Relaxed crystal structures

Os8Ir (I4/mmm), relaxed in r2SCAN:
{"group": "I4/mmm", "cell": {"a": 9.867, "c": 2.72}, "sites": [["Os", "8h", 0.3304, 0.3304, 0], ["Os", "8i", 0.3321, 0, 0], ["Ir", "2a", 0, 0, 0]]}

Fe8Rh (I4/mmm), relaxed in r2SCAN:
{"group": "I4/mmm", "cell": {"a": 8.696, "c": 2.895}, "sites": [["Fe", "8h", 0.3306, 0.3306, 0], ["Fe", "8i", 0.3358, 0, 0], ["Rh", "2a", 0, 0, 0]]}

Ru8Ir (I4/mmm), relaxed in r2SCAN:
{"group": "I4/mmm", "cell": {"a": 9.71, "c": 2.719}, "sites": [["Ru", "8h", 0.3318, 0.3318, 0], ["Ru", "8i", 0.3335, 0, 0], ["Ir", "2a", 0, 0, 0]]}
